Relaxed structures: I4/mmm In(101) on Pm-3m Pd3Sn(111)

3 cells of In(101) on 1 of Pd3Sn(111), with [13-1] along [10-1]; the film is strained by −1.4% and −2.0% in the plane and +3.0% along its normal. The learned potential PET-MAD placed the film on the substrate, for up to three pairs of terminations. DFT then relaxed up to 6 Å on each side of the interface, with the rest of the substrate held and the rest of the film rigid, and the same atoms of each slab alone.

The interface (In15Pd15Sn5), relaxed in r2SCAN+rVV10:
35
Lattice="5.647 0 0 -2.8235 4.8905 0 0 0 36" pbc="T T F"
Sn -0.003 3.262 6.576
Pd 1.412 0.815 6.666
Pd 4.245 0.813 6.673
Pd 2.825 3.265 6.666
Pd 1.4 2.45 8.916
Pd -1.41 2.452 8.92
Sn -2.82 4.889 8.898
Pd -0.001 4.886 8.921
Pd 0 1.63 11.202
Sn 2.824 1.63 11.202
Pd -1.412 4.075 11.202
Pd 1.412 4.075 11.202
Pd 1.418 0.818 13.501
Pd 4.229 0.828 13.497
Sn 0.006 3.265 13.487
Pd 2.822 3.26 13.498
Sn 5.637 0.005 15.723
Pd 2.833 0.008 15.842
Pd 1.419 2.439 15.84
Pd -1.404 2.463 15.838
In 2.829 1.646 18.086
In 0.051 3.276 18.105
In 0.064 0.033 18.843
In 4.109 2.216 20.921
In 1.21 3.718 21.18
In 1.41 0.565 21.506
In 3.394 0.611 24.08
In 0.57 2.241 24.08
In 3.394 3.871 24.08
In 5.289 0.585 26.809
In 2.465 2.215 26.809
In -0.358 3.845 26.809
In 1.536 0.578 29.566
In 4.36 2.208 29.566
In 1.537 3.838 29.566

The strained slab of I4/mmm In(101) alone (In15), relaxed in r2SCAN+rVV10:
15
Lattice="5.647 0 0 -2.8235 4.8905 0 0 0 24" pbc="T T F"
In 5.246 0.658 6.355
In 2.422 2.288 6.357
In -0.401 3.918 6.356
In 1.46 0.622 9.174
In 4.284 2.252 9.174
In 1.46 3.882 9.174
In 3.376 0.649 11.982
In 0.553 2.279 11.982
In 3.376 3.909 11.982
In 5.271 0.623 14.711
In 2.448 2.253 14.711
In -0.376 3.883 14.711
In 1.519 0.616 17.468
In 4.342 2.246 17.468
In 1.519 3.876 17.468
